Relaxed point defects in Ca3Au2Ga9 (Immm)

Each is one defect in a periodic cell, named by the atoms that it adds and removes. Nearby atoms may have rearranged, and its site needn't be the most stable one. Unless it was free, the lattice is the bulk crystal's, which may come from another functional.

One interstitial H atom (Au6Ca9Ga27H), relaxed in r2SCAN with the lattice free:
43
Lattice="0 9.7044 0.0051 -6.4934 -4.8491 6.4248 6.4934 -4.8491 6.4248" pbc="T T T"
Ga 0.003 2.616 1.467
Ga 0.003 6.968 1.859
Ca -2.087 4.797 2.519
Ca 2.092 4.797 2.519
H 0.003 3.704 2.795
Ca 0.003 -0.003 3.91
Ga -4.317 3.569 4.361
Ga 4.322 3.569 4.361
Ga -4.325 6.099 4.352
Ga 0.003 6.146 4.433
Ga 4.33 6.099 4.352
Ga -2.171 -2.154 4.568
Ga 2.176 -2.154 4.568
Ga -2.136 2.165 4.577
Ga 2.141 2.165 4.577
Ga 0.003 3.627 4.716
Au -4.296 -1.908 6.386
Au 4.301 -1.908 6.386
Au 0.003 -1.847 6.438
Ga -2.19 -0.016 6.432
Ga 2.195 -0.016 6.432
Au -4.205 1.922 6.439
Au 4.21 1.922 6.439
Ca -2.225 -4.831 6.451
Ca 2.23 -4.831 6.451
Au 0.003 1.717 6.518
Ga -2.17 -2.15 8.279
Ga 2.175 -2.15 8.279
Ga -2.166 2.152 8.309
Ga 2.172 2.152 8.309
Ga 0.003 -6.115 8.413
Ga 0.003 -3.583 8.439
Ga -4.347 -6.118 8.502
Ga 4.352 -6.118 8.502
Ga -4.337 -3.571 8.51
Ga 4.342 -3.571 8.51
Ca 0.003 -0.037 8.988
Ca -2.145 -4.842 10.326
Ca 2.15 -4.842 10.326
Ga 0.003 -6.999 10.974
Ga 0.003 -2.697 10.957
Ga 0.003 -4.71 12.748
Ca 0.003 -0.086 12.822
